Relaxed surfaces of GaBO3 (R-3c)

Miller indices refer to the conventional cell with roughly a = 4.6 Å, c = 14.1 Å. A slab's termination, or an adsorbate's site, needn't be the most stable one. Unless it was free, the lattice is the bulk crystal's, which may come from another functional.

A (10-14) slab (8 B, 8 Ga and 24 O atoms), relaxed in r2SCAN+rVV10:
40
Lattice="4.5656 0 0 0 7.0707 0 0 0 23.4329" pbc="T T F"
O 0.784 2.57 6.961
O 3.781 6.105 6.961
B 0.072 3.477 7.646
O 3.238 3.497 7.632
O 1.328 7.032 7.632
B 4.494 7.013 7.646
Ga 2.2 1.768 7.865
Ga 2.366 5.304 7.865
O 3.837 0.878 8.489
O 0.729 4.413 8.489
O 1.579 2.033 9.667
O 2.987 5.568 9.667
Ga 4.532 1.147 10.359
B 2.28 2.938 10.434
O 3.655 2.933 10.38
Ga 0.033 4.682 10.359
O 0.91 6.469 10.38
B 2.285 6.473 10.434
O 2.963 0.305 11.209
O 1.603 3.84 11.209
O 0.68 1.457 12.224
O 3.885 4.993 12.224
B 0.002 2.359 12.999
B 4.563 5.895 12.999
Ga 2.25 0.615 13.074
O 3.193 2.364 13.053
Ga 2.316 4.15 13.074
O 1.373 5.899 13.053
O 0.704 3.264 13.765
O 3.862 6.8 13.765
O 1.554 0.884 14.943
O 3.012 4.419 14.943
Ga 0.083 3.529 15.567
Ga 4.482 7.064 15.567
B 2.211 1.82 15.787
O 3.61 1.801 15.8
O 0.955 5.336 15.8
B 2.354 5.355 15.787
O 1.498 2.728 16.472
O 3.067 6.263 16.472

A (01-18) slab (14 B, 14 Ga and 42 O atoms), relaxed in r2SCAN+rVV10:
70
Lattice="4.5656 0 0 0 11.5487 0 0 0 24.5916" pbc="T T F"
O 0.403 2.748 6.914
O 4.163 8.523 6.914
B 4.371 1.574 7.329
B 0.195 7.348 7.329
O 3.052 1.494 7.511
O 1.513 7.268 7.511
O 0.606 0.376 7.642
O 3.959 6.15 7.642
Ga 0.038 4.36 7.702
Ga 4.527 10.135 7.702
O 1.706 4.689 8.492
O 2.86 10.464 8.492
Ga 2.208 0.76 8.964
Ga 2.357 6.535 8.964
B 2.291 3.587 9.074
B 2.275 9.361 9.074
O 3.653 3.64 9.18
O 0.912 9.415 9.18
O 1.555 2.54 9.551
O 3.011 8.315 9.551
O 3.861 1.086 10.184
O 0.705 6.86 10.184
O 1.365 0.017 10.641
O 3.2 5.791 10.641
B 4.551 0.011 10.673
Ga 4.56 2.859 10.717
B 0.014 5.785 10.673
Ga 0.005 8.633 10.717
O 0.696 4.687 11.165
O 3.87 10.461 11.165
O 2.966 3.252 11.823
O 1.599 9.026 11.823
O 0.906 2.161 12.296
B 2.282 2.161 12.296
Ga 2.283 5.048 12.296
B 2.284 7.935 12.296
O 3.66 7.935 12.296
Ga 2.283 10.823 12.296
O 2.966 1.07 12.768
O 1.599 6.845 12.768
O 3.87 5.41 13.427
O 0.696 11.184 13.427
Ga 4.56 1.464 13.875
B 4.551 4.311 13.918
Ga 0.005 7.238 13.875
B 0.014 10.086 13.918
O 1.365 4.306 13.951
O 3.2 10.08 13.951
O 3.861 3.236 14.408
O 0.705 9.011 14.408
O 1.555 1.782 15.04
O 3.011 7.556 15.04
O 3.653 0.682 15.412
O 0.912 6.456 15.412
B 2.291 0.736 15.518
B 2.275 6.51 15.518
Ga 2.208 3.562 15.627
Ga 2.357 9.336 15.627
O 2.86 5.407 16.099
O 1.706 11.182 16.099
O 0.606 3.946 16.95
Ga 4.527 5.736 16.889
O 3.959 9.721 16.95
Ga 0.038 11.511 16.889
O 3.052 2.828 17.081
O 1.513 8.603 17.081
B 4.371 2.748 17.263
B 0.195 8.522 17.263
O 0.403 1.574 17.678
O 4.163 7.348 17.678
